Relaxed structures: MnPt8

One point defect at a time was put into MnPt8: Mn-on-Pt antisite (next to 2 Mn and 10 Pt); Pt vacancy (next to 1 Mn and 11 Pt); Mn-on-Pt antisite (next to 1 Mn and 11 Pt). The perfect cell has 27 atoms. Its lattice was held, and the atoms relaxed.

A neutral Mn-on-Pt antisite (next to 2 Mn and 10 Pt) in MnPt8 (I4/mmm), 27-atom cell, spin-polarized, relaxed in r2SCAN:
{"group": "Fmm2", "cell": {"a": 11.775, "b": 11.782, "c": 11.782}, "sites": [["Mn", "4a", 0, 0, 0.0005], ["Mn", "4a", 0, 0, 0.327], ["Mn", "8d", 0.1699, 0, 0.5026], ["Pt", "4a", 0, 0, 0.6643], ["Pt", "8c", 0, 0.1572, 0.4966], ["Pt", "8c", 0, 0.1654, 0.1651], ["Pt", "8c", 0, 0.1669, 0.8358], ["Pt", "8d", 0.1647, 0, 0.165], ["Pt", "8d", 0.1663, 0, 0.837], ["Pt", "16e", 0.1652, 0.162, 0.3353], ["Pt", "16e", 0.1657, 0.1654, 0.0001], ["Pt", "16e", 0.1665, 0.1652, 0.6656]]}

A neutral Mn-on-Pt antisite (next to 2 Mn and 10 Pt) in MnPt8 (I4/mmm), 27-atom cell, spin-polarized, relaxed in PBEsol:
{"group": "Fmm2", "cell": {"a": 11.681, "b": 11.691, "c": 11.691}, "sites": [["Mn", "4a", 0, 0, 0.6729], ["Mn", "4a", 0, 0, 0.9997], ["Mn", "8d", 0.1697, 0, 0.4976], ["Pt", "4a", 0, 0, 0.3359], ["Pt", "8c", 0, 0.1559, 0.5033], ["Pt", "8c", 0, 0.1649, 0.8346], ["Pt", "8c", 0, 0.1667, 0.1641], ["Pt", "8d", 0.1644, 0, 0.8356], ["Pt", "8d", 0.1662, 0, 0.1623], ["Pt", "16e", 0.1649, 0.1613, 0.6645], ["Pt", "16e", 0.1658, 0.1648, 0], ["Pt", "16e", 0.1666, 0.165, 0.3346]]}

A neutral Pt vacancy (next to 1 Mn and 11 Pt) in MnPt8 (I4/mmm), 27-atom cell, spin-polarized, relaxed in r2SCAN:
{"group": "Imm2", "cell": {"a": 8.331, "b": 11.775, "c": 8.331}, "sites": [["Mn", "2a", 0, 0, 0.9938], ["Mn", "4d", 0, 0.333, 0.0001], ["Pt", "2a", 0, 0, 0.3381], ["Pt", "4c", 0.1651, 0.5, 0.8374], ["Pt", "4c", 0.1686, 0.5, 0.1641], ["Pt", "4c", 0.1713, 0.5, 0.4981], ["Pt", "4d", 0, 0.3321, 0.6705], ["Pt", "4d", 0, 0.3332, 0.3299], ["Pt", "8e", 0.1604, 0.1635, 0.8325], ["Pt", "8e", 0.1637, 0.1671, 0.1629], ["Pt", "8e", 0.1667, 0.1637, 0.504]]}

A neutral Pt vacancy (next to 1 Mn and 11 Pt) in MnPt8 (I4/mmm), 27-atom cell, spin-polarized, relaxed in PBEsol:
{"group": "Imm2", "cell": {"a": 8.267, "b": 11.681, "c": 8.267}, "sites": [["Mn", "2a", 0, 0, 0.0054], ["Mn", "4d", 0, 0.3327, 0.9998], ["Pt", "2a", 0, 0, 0.6634], ["Pt", "4c", 0.1645, 0.5, 0.1618], ["Pt", "4c", 0.1682, 0.5, 0.8363], ["Pt", "4c", 0.1712, 0.5, 0.5009], ["Pt", "4d", 0, 0.3318, 0.3288], ["Pt", "4d", 0, 0.3335, 0.6704], ["Pt", "8e", 0.1601, 0.1625, 0.1671], ["Pt", "8e", 0.1635, 0.1673, 0.8374], ["Pt", "8e", 0.1672, 0.1641, 0.497]]}

A neutral Mn-on-Pt antisite (next to 1 Mn and 11 Pt) in MnPt8 (I4/mmm), 27-atom cell, spin-polarized, relaxed in r2SCAN:
{"group": "Imm2", "cell": {"a": 8.331, "b": 11.775, "c": 8.331}, "sites": [["Mn", "2a", 0, 0, 0.0059], ["Mn", "2a", 0, 0, 0.6607], ["Mn", "4d", 0, 0.3326, 0.9997], ["Pt", "2a", 0, 0, 0.3338], ["Pt", "4c", 0.1638, 0.5, 0.8369], ["Pt", "4c", 0.1662, 0.5, 0.1635], ["Pt", "4c", 0.1701, 0.5, 0.5007], ["Pt", "4d", 0, 0.332, 0.6713], ["Pt", "4d", 0, 0.3341, 0.3299], ["Pt", "8e", 0.1615, 0.1623, 0.8342], ["Pt", "8e", 0.1642, 0.1679, 0.1638], ["Pt", "8e", 0.1686, 0.1659, 0.5009]]}

A neutral Mn-on-Pt antisite (next to 1 Mn and 11 Pt) in MnPt8 (I4/mmm), 27-atom cell, spin-polarized, relaxed in PBEsol:
{"group": "Imm2", "cell": {"a": 8.267, "b": 11.681, "c": 8.267}, "sites": [["Mn", "2a", 0, 0, 0.3392], ["Mn", "2a", 0, 0, 0.9948], ["Mn", "4d", 0, 0.3325, 0.0002], ["Pt", "2a", 0, 0, 0.6666], ["Pt", "4c", 0.1633, 0.5, 0.1622], ["Pt", "4c", 0.1661, 0.5, 0.8369], ["Pt", "4c", 0.1703, 0.5, 0.4985], ["Pt", "4d", 0, 0.332, 0.3281], ["Pt", "4d", 0, 0.3342, 0.6703], ["Pt", "8e", 0.1612, 0.1618, 0.1655], ["Pt", "8e", 0.1635, 0.1678, 0.8369], ["Pt", "8e", 0.1687, 0.166, 0.4993]]}
